Relaxed structures: F-43m GaSb(110) on I-43d Th3P4(110)

2 cells of GaSb(110) on 1 of Th3P4(110), with [1-1-2] along [1-1-1]; the film is strained by +0.1% and +0.1% in the plane and +0.1% along its normal. The learned potential PET-MAD placed the film on the substrate, for up to three pairs of terminations. DFT then relaxed up to 6 Å on each side of the interface, with the rest of the substrate held and the rest of the film rigid, and the same atoms of each slab alone.

The strained slab of F-43m GaSb(110) alone (22 Ga and 22 Sb atoms), relaxed in r2SCAN+rVV10:
44
Lattice="7.4907 0 0 -2.4969 7.0623 0 0 0 35.84" pbc="T T F"
Sb -1.089 3.45 6.873
Sb 1.406 6.982 6.873
Ga 6.203 0.941 7.628
Ga 1.21 4.473 7.628
Ga 2.854 0.664 9.208
Ga 5.352 4.195 9.208
Sb 2.848 3.317 9.315
Sb -2.146 6.848 9.315
Sb -0.937 3.344 11.42
Sb 1.56 6.875 11.419
Ga 6.563 0.689 11.456
Ga 1.569 4.221 11.457
Ga 2.825 0.683 13.597
Sb 2.825 3.332 13.597
Ga 5.322 4.214 13.597
Sb -2.169 6.863 13.597
Ga 6.57 0.683 15.759
Sb -0.92 3.332 15.759
Ga 1.577 4.214 15.759
Sb 1.577 6.863 15.759
Ga 2.825 0.683 17.921
Sb 2.825 3.332 17.921
Ga 5.322 4.214 17.921
Sb -2.169 6.863 17.921
Ga 6.57 0.683 20.082
Sb -0.92 3.332 20.082
Ga 1.577 4.214 20.082
Sb 1.577 6.863 20.082
Ga 2.825 0.683 22.244
Sb 2.825 3.332 22.244
Ga 5.322 4.214 22.244
Sb -2.169 6.863 22.244
Ga 6.559 0.694 24.39
Sb -0.939 3.346 24.424
Ga 1.565 4.225 24.39
Sb 1.558 6.878 24.424
Sb 2.837 3.323 26.534
Sb -2.157 6.854 26.534
Ga 2.847 0.67 26.656
Ga 5.344 4.201 26.656
Ga 6.19 0.943 28.217
Ga 1.196 4.474 28.217
Sb -1.096 3.448 28.992
Sb 1.401 6.979 28.992
